Relaxed structures: Ti3TaSn2

In Ti3TaSn2, every Sn atom was replaced by Zn, Ge or In. Each began in the structure of Ti3TaSn2, and the atoms and the lattice relaxed within its symmetry.

Ti3TaSn2 (P-3m1), relaxed in optPBE-vdW (VASP):
{"group": "P-3m1", "cell": {"a": 4.722, "c": 5.743}, "sites": [["Sn", "2d", "1/3", "2/3", 0.7841], ["Ta", "1b", 0, 0, 0.5], ["Ti", "1a", 0, 0, 0], ["Ti", "2d", "1/3", "2/3", 0.3]]}

Ti3TaSn2 (P-3m1), relaxed in WC (GPAW):
{"group": "P-3m1", "cell": {"a": 4.655, "c": 5.666}, "sites": [["Sn", "2d", "1/3", "2/3", 0.7846], ["Ta", "1b", 0, 0, 0.5], ["Ti", "1a", 0, 0, 0], ["Ti", "2d", "1/3", "2/3", 0.3002]]}

Ti3TaSn2 (P-3m1), relaxed in r2SCAN+SOC (our DFT code):
{"group": "P-3m1", "cell": {"a": 4.688, "c": 5.708}, "sites": [["Sn", "2d", "1/3", "2/3", 0.7818], ["Ta", "1b", 0, 0, 0.5], ["Ti", "1a", 0, 0, 0], ["Ti", "2d", "1/3", "2/3", 0.2986]]}

Ti3TaSn2 (P-3m1), relaxed in HSE06 (our DFT code):
{"group": "P-3m1", "cell": {"a": 4.676, "c": 5.686}, "sites": [["Sn", "2d", "1/3", "2/3", 0.7805], ["Ta", "1b", 0, 0, 0.5], ["Ti", "1a", 0, 0, 0], ["Ti", "2d", "1/3", "2/3", 0.2974]]}

Ti3TaZn2 (P-3m1), relaxed in PBEsol (our DFT code):
{"group": "P-3m1", "cell": {"a": 4.472, "c": 5.406}, "sites": [["Ta", "1b", 0, 0, 0.5], ["Ti", "1a", 0, 0, 0], ["Ti", "2d", "1/3", "2/3", 0.2807], ["Zn", "2d", "1/3", "2/3", 0.7769]]}

Ti3TaZn2 (P-3m1), relaxed in optPBE-vdW (VASP):
{"group": "P-3m1", "cell": {"a": 4.543, "c": 5.489}, "sites": [["Ta", "1b", 0, 0, 0.5], ["Ti", "1a", 0, 0, 0], ["Ti", "2d", "1/3", "2/3", 0.2871], ["Zn", "2d", "1/3", "2/3", 0.7833]]}

Ti3TaZn2 (P-3m1), relaxed in WC (GPAW):
{"group": "P-3m1", "cell": {"a": 4.476, "c": 5.411}, "sites": [["Ta", "1b", 0, 0, 0.5], ["Ti", "1a", 0, 0, 0], ["Ti", "2d", "1/3", "2/3", 0.2803], ["Zn", "2d", "1/3", "2/3", 0.7768]]}

Ti3TaZn2 (P-3m1), relaxed in r2SCAN+SOC (our DFT code):
{"group": "P-3m1", "cell": {"a": 4.503, "c": 5.464}, "sites": [["Ta", "1b", 0, 0, 0.5], ["Ti", "1a", 0, 0, 0], ["Ti", "2d", "1/3", "2/3", 0.2722], ["Zn", "2d", "1/3", "2/3", 0.7678]]}

Ti3TaZn2 (P-3m1), relaxed in HSE06 (our DFT code):
{"group": "P-3m1", "cell": {"a": 4.509, "c": 5.495}, "sites": [["Ta", "1b", 0, 0, 0.5], ["Ti", "1a", 0, 0, 0], ["Ti", "2d", "1/3", "2/3", 0.2684], ["Zn", "2d", "1/3", "2/3", 0.7649]]}

Ti3TaGe2 (P-3m1), relaxed in PBEsol (our DFT code):
{"group": "P-3m1", "cell": {"a": 4.463, "c": 5.381}, "sites": [["Ge", "2d", "1/3", "2/3", 0.768], ["Ta", "1b", 0, 0, 0.5], ["Ti", "1a", 0, 0, 0], ["Ti", "2d", "1/3", "2/3", 0.2806]]}

Ti3TaGe2 (P-3m1), relaxed in optPBE-vdW (VASP):
{"group": "P-3m1", "cell": {"a": 4.529, "c": 5.455}, "sites": [["Ge", "2d", "1/3", "2/3", 0.7679], ["Ta", "1b", 0, 0, 0.5], ["Ti", "1a", 0, 0, 0], ["Ti", "2d", "1/3", "2/3", 0.2806]]}

Ti3TaGe2 (P-3m1), relaxed in WC (GPAW):
{"group": "P-3m1", "cell": {"a": 4.47, "c": 5.388}, "sites": [["Ge", "2d", "1/3", "2/3", 0.7681], ["Ta", "1b", 0, 0, 0.5], ["Ti", "1a", 0, 0, 0], ["Ti", "2d", "1/3", "2/3", 0.2806]]}

Ti3TaGe2 (P-3m1), relaxed in r2SCAN+SOC (our DFT code):
{"group": "P-3m1", "cell": {"a": 4.496, "c": 5.419}, "sites": [["Ge", "2d", "1/3", "2/3", 0.7665], ["Ta", "1b", 0, 0, 0.5], ["Ti", "1a", 0, 0, 0], ["Ti", "2d", "1/3", "2/3", 0.2805]]}

Ti3TaGe2 (P-3m1), relaxed in HSE06 (our DFT code):
{"group": "P-3m1", "cell": {"a": 4.484, "c": 5.409}, "sites": [["Ge", "2d", "1/3", "2/3", 0.7649], ["Ta", "1b", 0, 0, 0.5], ["Ti", "1a", 0, 0, 0], ["Ti", "2d", "1/3", "2/3", 0.278]]}

Ti3TaIn2 (P-3m1), relaxed in optPBE-vdW (VASP):
{"group": "P-3m1", "cell": {"a": 4.704, "c": 5.825}, "sites": [["In", "2d", "1/3", "2/3", 0.81], ["Ta", "1b", 0, 0, 0.5], ["Ti", "1a", 0, 0, 0], ["Ti", "2d", "1/3", "2/3", 0.3286]]}

Ti3TaIn2 (P-3m1), relaxed in WC (GPAW):
{"group": "P-3m1", "cell": {"a": 4.637, "c": 5.733}, "sites": [["In", "2d", "1/3", "2/3", 0.809], ["Ta", "1b", 0, 0, 0.5], ["Ti", "1a", 0, 0, 0], ["Ti", "2d", "1/3", "2/3", 0.3269]]}

Ti3TaIn2 (P-3m1), relaxed in HSE06 (our DFT code):
{"group": "P-3m1", "cell": {"a": 4.671, "c": 5.769}, "sites": [["In", "2d", "1/3", "2/3", 0.805], ["Ta", "1b", 0, 0, 0.5], ["Ti", "1a", 0, 0, 0], ["Ti", "2d", "1/3", "2/3", 0.3244]]}

Ti3TaZn2 (P-3m1), held on the lattice of Ti3TaSn2, relaxed in r2SCAN (our DFT code):
{"group": "P-3m1", "cell": {"a": 4.689, "c": 5.71}, "sites": [["Ta", "1b", 0, 0, 0.5], ["Ti", "1a", 0, 0, 0], ["Ti", "2d", "1/3", "2/3", 0.2785], ["Zn", "2d", "1/3", "2/3", 0.7661]]}

Ti3TaZn2 (P-3m1), held on the lattice of Ti3TaSn2, relaxed in PBEsol (our DFT code):
{"group": "P-3m1", "cell": {"a": 4.651, "c": 5.664}, "sites": [["Ta", "1b", 0, 0, 0.5], ["Ti", "1a", 0, 0, 0], ["Ti", "2d", "1/3", "2/3", 0.2856], ["Zn", "2d", "1/3", "2/3", 0.7736]]}

Ti3TaZn2 (P-3m1), held on the lattice of Ti3TaSn2, relaxed in optPBE-vdW (VASP):
{"group": "P-3m1", "cell": {"a": 4.722, "c": 5.743}, "sites": [["Ta", "1b", 0, 0, 0.5], ["Ti", "1a", 0, 0, 0], ["Ti", "2d", "1/3", "2/3", 0.294], ["Zn", "2d", "1/3", "2/3", 0.7822]]}

Ti3TaZn2 (P-3m1), held on the lattice of Ti3TaSn2, relaxed in WC (GPAW):
{"group": "P-3m1", "cell": {"a": 4.655, "c": 5.666}, "sites": [["Ta", "1b", 0, 0, 0.5], ["Ti", "1a", 0, 0, 0], ["Ti", "2d", "1/3", "2/3", 0.2851], ["Zn", "2d", "1/3", "2/3", 0.7737]]}

Ti3TaZn2 (P-3m1), held on the lattice of Ti3TaSn2, relaxed in r2SCAN+SOC (our DFT code):
{"group": "P-3m1", "cell": {"a": 4.688, "c": 5.708}, "sites": [["Ta", "1b", 0, 0, 0.5], ["Ti", "1a", 0, 0, 0], ["Ti", "2d", "1/3", "2/3", 0.2791], ["Zn", "2d", "1/3", "2/3", 0.7667]]}

Ti3TaZn2 (P-3m1), held on the lattice of Ti3TaSn2, relaxed in HSE06 (our DFT code):
{"group": "P-3m1", "cell": {"a": 4.676, "c": 5.686}, "sites": [["Ta", "1b", 0, 0, 0.5], ["Ti", "1a", 0, 0, 0], ["Ti", "2d", "1/3", "2/3", 0.2737], ["Zn", "2d", "1/3", "2/3", 0.7639]]}
